Relaxed structures: P21/m ZrSe3(001) on F-43m SiGe(110)

1 cell of ZrSe3(001) on 1 of SiGe(110), with [010] along [1-10]; the film is strained by +4.0% and +2.1% in the plane and −1.5% along its normal. The learned potential PET-MAD placed the film on the substrate, for up to three pairs of terminations. DFT then relaxed up to 6 Å on each side of the interface, with the rest of the substrate held and the rest of the film rigid, and the same atoms of each slab alone.

The interface (12 Ge, 2 H, 18 Se, 12 Si and 6 Zr atoms), relaxed in r2SCAN+rVV10:
50
Lattice="3.9106 0 0 0 5.5305 0 0 0 64" pbc="T T F"
H 0.014 0.519 7.242
H 1.962 3.64 7.212
Si 0.007 1.399 8.45
Ge 1.963 2.748 8.465
Ge 0.007 0.002 10.385
Si 1.961 4.153 10.384
Si 0.003 1.384 12.337
Ge 1.959 2.767 12.339
Ge 0 0 14.293
Si 1.955 4.148 14.293
Si 0 1.383 16.248
Ge 1.955 2.765 16.248
Ge 0 0 18.204
Si 1.955 4.148 18.204
Si 0 1.383 20.159
Ge 1.955 2.765 20.159
Ge 0 0 22.114
Si 1.955 4.148 22.114
Si 0 1.383 24.07
Ge 1.955 2.765 24.07
Si 1.947 4.14 26.039
Ge 3.904 5.517 26.012
Si 3.879 1.389 27.944
Ge 1.939 2.736 27.994
Ge 3.878 5.498 29.82
Si 1.878 4.155 29.897
Se 0.959 0.681 32.149
Se 1.206 3.413 32.091
Zr 3.023 4.84 33.645
Se 3.025 2.076 34.632
Se 1.064 4.832 35.591
Zr 1.067 2.076 36.571
Se 3.034 0.906 38.157
Se 3.009 3.228 38.191
Se 1.063 1.738 41.411
Se 1.07 4.943 41.37
Zr 3.023 0.564 42.993
Se 3.023 3.334 43.947
Se 1.067 0.566 44.94
Zr 1.067 3.335 45.894
Se 3.034 2.166 47.48
Se 3.009 4.487 47.514
Se 1.07 0.672 50.693
Se 1.063 2.997 50.734
Zr 3.023 1.823 52.316
Se 3.022 4.593 53.283
Se 1.068 1.828 54.254
Zr 1.065 4.599 55.226
Se 3.009 0.233 56.817
Se 3.03 3.428 56.819

The strained slab of P21/m ZrSe3(001) alone (18 Se and 6 Zr atoms), relaxed in r2SCAN+rVV10:
24
Lattice="3.9106 0 0 0 5.5305 0 0 0 38.4" pbc="T T F"
Se 1.013 0.457 6.842
Se 1.017 3.643 6.835
Zr 2.97 4.813 8.433
Se 2.97 2.049 9.388
Se 1.015 4.811 10.38
Zr 1.016 2.047 11.331
Se 2.982 0.877 12.916
Se 2.958 3.199 12.95
Se 1.018 4.915 16.129
Se 1.011 1.709 16.171
Zr 2.971 0.535 17.752
Se 2.971 3.305 18.706
Se 1.015 0.537 19.699
Zr 1.016 3.306 20.654
Se 2.982 2.137 22.239
Se 2.958 4.458 22.273
Se 1.018 0.644 25.453
Se 1.011 2.968 25.494
Zr 2.971 1.795 27.075
Se 2.97 4.564 28.043
Se 1.016 1.8 29.014
Zr 1.013 4.57 29.986
Se 2.958 0.205 31.577
Se 2.978 3.399 31.578
